Relaxed crystal structures

Ba3Nb6Si4O26 (P31m), no spin, relaxed in r2SCAN:
{"group": "P31m", "cell": {"a": 9.022, "c": 7.825}, "sites": [["Ba", "3c", 0.3984, 0, 0], ["Nb", "3c", 0.7602, 0, 0.2712], ["Nb", "3c", 0.7638, 0, 0.7582], ["Si", "2b", "1/3", "2/3", 0.2904], ["Si", "2b", "1/3", "2/3", 0.7008], ["O", "2b", "1/3", "2/3", 0.4954], ["O", "3c", 0.7746, 0, -0.0053], ["O", "3c", 0.7198, 0, 0.4979], ["O", "3c", 0.1775, 0, 0.2637], ["O", "3c", 0.1795, 0, 0.728], ["O", "6d", 0.1826, 0.6952, 0.2118], ["O", "6d", 0.1823, 0.6935, 0.7796]]}

Ba2Sr3Nb10O30 (P1), relaxed in r2SCAN:
{"group": "P1", "cell": {"a": 3.946, "b": 12.626, "c": 12.614, "alpha": 89.54, "beta": 90.14, "gamma": 90.08}, "sites": [["Ba", "1a", -0.013, -0.0042, 0.0012], ["Ba", "1a", -0.012, 0.8129, 0.4741], ["Sr", "1a", -0.0145, 0.1608, 0.6665], ["Sr", "1a", -0.0124, 0.6671, 0.1643], ["Sr", "1a", -0.0128, 0.4484, 0.8025], ["Nb", "1a", 0.4835, 0.8805, 0.2363], ["Nb", "1a", 0.4819, 0.2328, 0.8792], ["Nb", "1a", 0.4925, 0.9448, 0.7377], ["Nb", "1a", 0.492, 0.7389, 0.9485], ["Nb", "1a", 0.5004, 0.0845, 0.4526], ["Nb", "1a", 0.5045, 0.4553, 0.0777], ["Nb", "1a", 0.4988, 0.5832, 0.3701], ["Nb", "1a", 0.4918, 0.3707, 0.5813], ["Nb", "1a", 0.5123, 0.654, 0.6632], ["Nb", "1a", 0.5217, 0.1787, 0.1753], ["O", "1a", 0.4775, 0.5042, 0.6795], ["O", "1a", 0.473, 0.6613, 0.8253], ["O", "1a", 0.4737, 0.3058, 0.7385], ["O", "1a", 0.4731, 0.6121, 0.0371], ["O", "1a", 0.4726, 0.0312, 0.61], ["O", "1a", 0.4737, 0.7369, 0.3124], ["O", "1a", 0.473, 0.8114, 0.1046], ["O", "1a", 0.4751, 0.1015, 0.8106], ["O", "1a", 0.4733, 0.1646, 0.3269], ["O", "1a", 0.4743, 0.3283, 0.159], ["O", "1a", 0.4766, 0.6675, 0.514], ["O", "1a", 0.4765, 0.8195, 0.6617], ["O", "1a", 0.4752, 0.1615, 0.014], ["O", "1a", 0.4744, 0.2298, 0.5367], ["O", "1a", 0.4765, 0.5345, 0.2314], ["O", "1a", 0.4761, 0.0144, 0.1661], ["O", "1a", 0.475, 0.4541, 0.4569], ["O", "1a", 0.473, 0.8868, 0.8873], ["O", "1a", 0.478, 0.396, 0.9396], ["O", "1a", 0.4764, 0.9469, 0.3921], ["O", "1a", 0.9747, 0.0839, 0.4742], ["O", "1a", 0.9758, 0.3697, 0.6058], ["O", "1a", 0.976, 0.4743, 0.081], ["O", "1a", 0.9766, 0.6014, 0.3721], ["O", "1a", 0.9737, 0.7537, 0.9691], ["O", "1a", 0.976, 0.8721, 0.2503], ["O", "1a", 0.9747, 0.9648, 0.7509], ["O", "1a", 0.9766, 0.2498, 0.8746], ["O", "1a", 0.9813, 0.6614, 0.6694], ["O", "1a", 0.9796, 0.1649, 0.164]]}
